Relaxed structures from a DFT study of HexSH adsorbed on Si(100)-(2×1), with one OH and one H on each dimer, and every OH on the same side of the row

They can include metastable forms and reference structures, such as a clean host or a free molecule. Learned potentials proposed many of the starting structures, and made any amorphous part.

A slab (C6H38O4SSi56), relaxed in r2SCAN+rVV10 with the first 32 atoms held:
105
Lattice="10.8715 0 0 0 10.8715 0 0 0 35" pbc="T T F"
H 0.806 0.806 5.006
H 6.239 0.804 5
H 1.912 1.912 5.006
H 7.35 1.914 5
H 3.524 3.524 5.006
H 8.957 3.522 5
H 4.63 4.63 5.006
H 10.068 4.632 5
H 0.804 6.239 5
H 6.242 6.242 5.006
H 7.348 7.348 5.006
H 1.914 7.35 5
H 3.522 8.957 5
H 8.959 8.959 5.006
H 4.632 10.068 5
H 10.066 10.066 5.006
Si 0 0 5.928
Si 5.436 0 5.928
Si 2.718 2.718 5.928
Si 8.154 2.718 5.928
Si 0 5.436 5.928
Si 5.436 5.436 5.928
Si 2.718 8.154 5.928
Si 8.154 8.154 5.928
Si 4.077 1.359 7.287
Si 9.513 1.359 7.287
Si 1.359 4.077 7.287
Si 6.795 4.077 7.287
Si 4.077 6.795 7.287
Si 9.513 6.795 7.287
Si 1.359 9.513 7.287
Si 6.795 9.513 7.287
Si 8.133 0.024 8.644
Si 5.466 2.7 8.643
Si 10.849 2.737 8.645
Si 8.172 5.406 8.644
Si 2.697 5.46 8.642
Si 0.026 8.141 8.645
Si 5.413 8.174 8.643
Si 2.732 10.845 8.646
Si 1.343 1.347 9.929
Si 4.088 4.085 9.916
Si 6.787 6.783 9.919
Si 9.523 9.528 9.926
Si 6.805 1.365 10.081
Si 9.507 4.066 10.082
Si 1.367 6.803 10.075
Si 4.072 9.508 10.079
Si 2.751 2.688 11.206
Si 8.182 8.127 11.205
Si 10.854 0.014 11.291
Si 5.429 5.439 11.267
Si 8.166 2.704 11.506
Si 0.006 5.435 11.45
Si 2.723 8.151 11.494
Si 5.443 10.868 11.457
Si 1.45 3.99 12.641
Si 6.88 9.418 12.649
Si 4.021 1.415 12.721
Si 6.729 4.142 12.731
Si 9.459 6.854 12.712
Si 1.291 9.581 12.741
Si 9.565 1.288 12.83
Si 4.143 6.731 12.78
Si 2.225 0.505 13.941
Si 0.55 2.253 13.943
Si 4.936 3.212 13.938
Si 3.192 4.893 13.93
Si 7.659 5.943 13.919
Si 5.969 7.677 13.947
Si 10.373 8.642 13.943
Si 8.605 10.298 13.975
H 2.593 0.157 15.348
H 5.282 2.837 15.343
H 8.047 5.576 15.31
H 10.742 8.256 15.34
O 0.245 2.812 15.49
O 2.544 5.157 15.451
O 5.588 8.177 15.485
O 7.935 10.471 15.481
H 0.824 3.54 15.756
H 6.172 8.874 15.817
H 3.07 5.677 16.066
H 8.547 10.725 16.211
H 8.667 2.791 16.332
H 10.748 1.115 16.811
H 7.391 1.817 17.048
H 6.704 4.14 16.996
H 9.068 5.129 17.135
C 8.14 2.583 17.269
H 6.923 6.472 17.308
H 9.115 7.665 17.287
S 9.988 0.507 17.744
C 7.445 3.857 17.753
C 8.377 5.044 17.984
C 7.618 6.356 18.147
C 8.533 7.571 18.208
C 9.133 2.034 18.28
H 7.968 8.496 18.336
H 9.907 2.762 18.523
H 6.878 3.649 18.669
H 9.004 4.877 18.867
H 6.999 6.306 19.05
H 9.242 7.498 19.037
H 8.633 1.762 19.213

A slab (C6H38O4SSi56), relaxed in r2SCAN+rVV10 with the first 32 atoms held:
105
Lattice="10.8715 0 0 0 10.8715 0 0 0 35" pbc="T T F"
H 0.806 0.806 5.006
H 6.239 0.804 5
H 1.912 1.912 5.006
H 7.35 1.914 5
H 3.524 3.524 5.006
H 8.957 3.522 5
H 4.63 4.63 5.006
H 10.068 4.632 5
H 0.804 6.239 5
H 6.242 6.242 5.006
H 7.348 7.348 5.006
H 1.914 7.35 5
H 3.522 8.957 5
H 8.959 8.959 5.006
H 4.632 10.068 5
H 10.066 10.066 5.006
Si 0 0 5.928
Si 5.436 0 5.928
Si 2.718 2.718 5.928
Si 8.154 2.718 5.928
Si 0 5.436 5.928
Si 5.436 5.436 5.928
Si 2.718 8.154 5.928
Si 8.154 8.154 5.928
Si 4.077 1.359 7.287
Si 9.513 1.359 7.287
Si 1.359 4.077 7.287
Si 6.795 4.077 7.287
Si 4.077 6.795 7.287
Si 9.513 6.795 7.287
Si 1.359 9.513 7.287
Si 6.795 9.513 7.287
Si 8.13 0.021 8.644
Si 5.45 2.692 8.644
Si 10.851 2.743 8.645
Si 8.183 5.419 8.643
Si 2.692 5.457 8.644
Si 0.017 8.125 8.644
Si 5.415 8.178 8.644
Si 2.744 10.858 8.644
Si 1.366 1.371 9.925
Si 4.06 4.066 9.924
Si 6.807 6.804 9.919
Si 9.504 9.502 9.921
Si 6.789 1.355 10.078
Si 9.52 4.084 10.082
Si 1.351 6.787 10.082
Si 4.082 9.521 10.076
Si 5.463 5.407 11.201
Si 0.024 10.845 11.21
Si 2.704 2.726 11.282
Si 8.15 8.158 11.273
Si 5.439 -0.001 11.493
Si 8.16 2.713 11.457
Si 0.006 5.428 11.506
Si 2.718 8.154 11.452
Si 4.16 6.705 12.639
Si 9.601 1.271 12.656
Si 4.007 1.426 12.742
Si 6.733 4.133 12.713
Si 9.445 6.864 12.748
Si 1.301 9.573 12.719
Si 1.413 4.006 12.81
Si 6.858 9.452 12.778
Si 2.215 0.489 13.946
Si 4.943 3.223 13.94
Si 3.26 4.963 13.938
Si 7.635 5.932 13.932
Si 5.899 7.615 13.924
Si 10.374 8.671 13.939
Si 8.68 10.403 13.949
Si 0.465 2.161 13.975
H 2.577 0.106 15.345
H 5.319 2.874 15.344
H 7.955 5.557 15.341
H 10.755 8.332 15.344
O 5.256 7.88 15.447
O 8.286 0.027 15.486
O 10.757 2.348 15.514
O 2.907 5.524 15.47
H 0.368 5.748 15.624
H 8.861 0.722 15.832
H 3.51 6.218 15.768
H 10.759 3.236 15.933
H 5.797 8.38 16.066
S 10.527 5.301 16.676
H 1.729 7.406 17
H 1.052 9.776 17.38
H 1.796 5.008 17.72
H 10.247 7.941 17.71
H 0.429 1.37 17.806
C 0.939 5.645 17.929
C 1.339 7.112 17.981
H 9.607 10.382 18.017
C 0.225 8.067 18.389
C 0.668 9.524 18.376
H 2.175 7.204 18.686
C 10.423 10.494 18.74
C 0.021 1.071 18.774
H 0.488 5.324 18.871
H 10.075 1.753 19.014
H 1.509 9.659 19.068
H 10.735 7.8 19.39
H 0.803 1.209 19.526
H 10.007 10.215 19.715

A slab (C6H38O4SSi56), relaxed in r2SCAN+rVV10 with the first 32 atoms held:
105
Lattice="10.8715 0 0 0 10.8715 0 0 0 35" pbc="T T F"
H 0.806 0.806 5.006
H 6.239 0.804 5
H 1.912 1.912 5.006
H 7.35 1.914 5
H 3.524 3.524 5.006
H 8.957 3.522 5
H 4.63 4.63 5.006
H 10.068 4.632 5
H 0.804 6.239 5
H 6.242 6.242 5.006
H 7.348 7.348 5.006
H 1.914 7.35 5
H 3.522 8.957 5
H 8.959 8.959 5.006
H 4.632 10.068 5
H 10.066 10.066 5.006
Si 0 0 5.928
Si 5.436 0 5.928
Si 2.718 2.718 5.928
Si 8.154 2.718 5.928
Si 0 5.436 5.928
Si 5.436 5.436 5.928
Si 2.718 8.154 5.928
Si 8.154 8.154 5.928
Si 4.077 1.359 7.287
Si 9.513 1.359 7.287
Si 1.359 4.077 7.287
Si 6.795 4.077 7.287
Si 4.077 6.795 7.287
Si 9.513 6.795 7.287
Si 1.359 9.513 7.287
Si 6.795 9.513 7.287
Si 8.13 0.021 8.644
Si 5.449 2.693 8.645
Si 10.851 2.742 8.645
Si 8.182 5.419 8.643
Si 2.695 5.456 8.645
Si 0.019 8.123 8.642
Si 5.415 8.179 8.644
Si 2.745 10.858 8.644
Si 1.37 1.371 9.926
Si 4.062 4.066 9.93
Si 6.804 6.803 9.919
Si 9.505 9.499 9.916
Si 6.789 1.357 10.078
Si 9.519 4.084 10.081
Si 1.353 6.784 10.082
Si 4.083 9.522 10.078
Si 5.465 5.409 11.211
Si 0.029 10.838 11.204
Si 2.703 2.727 11.288
Si 8.15 8.157 11.267
Si 5.441 0.002 11.494
Si 8.156 2.717 11.458
Si 0.007 5.425 11.504
Si 2.721 8.153 11.453
Si 9.596 1.26 12.64
Si 4.162 6.711 12.649
Si 4.012 1.431 12.747
Si 6.736 4.138 12.727
Si 9.446 6.863 12.738
Si 1.303 9.568 12.72
Si 1.405 4.001 12.816
Si 6.862 9.451 12.773
Si 2.222 0.486 13.943
Si 4.934 3.236 13.946
Si 3.246 4.972 13.938
Si 7.646 5.939 13.941
Si 5.905 7.622 13.931
Si 10.379 8.657 13.938
Si 8.689 10.393 13.941
Si 0.454 2.137 13.959
H 2.575 0.108 15.347
H 10.751 8.298 15.341
H 5.303 2.904 15.354
H 7.99 5.574 15.35
O 8.304 0.031 15.474
O 10.65 2.303 15.464
O 2.885 5.527 15.477
O 5.27 7.912 15.451
H 8.888 0.728 15.805
H 3.456 6.249 15.774
H 5.773 8.491 16.032
H 0.369 2.596 16.196
H 6.003 0.911 16.659
H 7.917 2.677 16.667
H 9.803 4.387 16.725
H 2.2 4.234 16.909
C 5.901 1.1 17.73
C 7.83 2.765 17.758
S 1.577 3.446 17.812
C 9.79 4.401 17.819
H 5.165 1.897 17.862
H 7.136 3.596 17.936
H 0.683 5.655 18.023
H 9.884 2.273 18.136
H 9.148 5.239 18.115
H 5.496 0.198 18.194
H 7.956 0.663 18.186
C 7.244 1.482 18.338
C 9.196 3.101 18.346
C 0.319 4.68 18.345
H 7.141 1.599 19.422
H 9.117 3.159 19.439
H 0.33 4.661 19.436

A slab (C6H38O4SSi56), relaxed in r2SCAN+rVV10 with the first 32 atoms held:
105
Lattice="10.8715 0 0 0 10.8715 0 0 0 35" pbc="T T F"
H 0.806 0.806 5.006
H 6.239 0.804 5
H 1.912 1.912 5.006
H 7.35 1.914 5
H 3.524 3.524 5.006
H 8.957 3.522 5
H 4.63 4.63 5.006
H 10.068 4.632 5
H 0.804 6.239 5
H 6.242 6.242 5.006
H 7.348 7.348 5.006
H 1.914 7.35 5
H 3.522 8.957 5
H 8.959 8.959 5.006
H 4.632 10.068 5
H 10.066 10.066 5.006
Si 0 0 5.928
Si 5.436 0 5.928
Si 2.718 2.718 5.928
Si 8.154 2.718 5.928
Si 0 5.436 5.928
Si 5.436 5.436 5.928
Si 2.718 8.154 5.928
Si 8.154 8.154 5.928
Si 4.077 1.359 7.287
Si 9.513 1.359 7.287
Si 1.359 4.077 7.287
Si 6.795 4.077 7.287
Si 4.077 6.795 7.287
Si 9.513 6.795 7.287
Si 1.359 9.513 7.287
Si 6.795 9.513 7.287
Si 8.13 0.023 8.642
Si 5.45 2.694 8.644
Si 10.85 2.742 8.644
Si 8.182 5.418 8.644
Si 2.694 5.457 8.644
Si 0.018 8.126 8.644
Si 5.414 8.177 8.643
Si 2.742 10.857 8.645
Si 1.365 1.371 9.927
Si 4.062 4.068 9.926
Si 6.803 6.803 9.92
Si 9.505 9.507 9.918
Si 6.79 1.357 10.077
Si 9.522 4.084 10.082
Si 1.353 6.787 10.08
Si 4.081 9.518 10.077
Si 5.461 5.409 11.213
Si 0.022 10.847 11.217
Si 2.702 2.73 11.279
Si 8.15 8.162 11.26
Si 8.16 2.716 11.459
Si 0.011 5.427 11.502
Si 2.717 8.152 11.458
Si 5.44 10.87 11.486
Si 9.592 1.269 12.665
Si 4.007 1.425 12.73
Si 6.738 4.135 12.722
Si 4.157 6.706 12.657
Si 9.449 6.87 12.727
Si 1.297 9.57 12.724
Si 1.415 4.005 12.812
Si 6.859 9.451 12.768
Si 2.22 0.49 13.94
Si 4.944 3.214 13.934
Si 7.648 5.946 13.92
Si 5.906 7.621 13.925
Si 10.371 8.661 13.943
Si 0.462 2.155 13.969
Si 3.259 4.957 13.951
Si 8.675 10.394 13.951
H 2.588 0.112 15.34
H 5.309 2.839 15.334
H 7.999 5.605 15.328
H 10.743 8.293 15.344
O 8.26 0.017 15.483
O 10.713 2.367 15.496
O 2.927 5.469 15.507
O 5.284 7.896 15.454
H 8.832 0.712 15.834
H 3.478 6.209 15.793
H 5.82 8.424 16.053
H 0.52 2.469 16.198
H 2.949 3.28 16.516
H 6.341 4.491 16.907
H 8.924 4.553 16.902
H 0.513 4.909 16.944
S 2.335 2.659 17.539
H 7.744 2.694 18.008
C 6.364 4.351 17.991
C 8.894 4.509 17.996
C 0.538 4.778 18.03
H 10.325 2.915 18.143
H 5.5 3.74 18.263
H 2.697 4.899 18.263
H 8.786 5.546 18.341
C 7.674 3.704 18.427
C 1.883 4.196 18.433
C 10.218 3.948 18.494
H 6.243 5.335 18.451
H 0.463 5.784 18.463
H 7.681 3.584 19.516
H 1.891 3.923 19.49
H 10.214 3.901 19.59
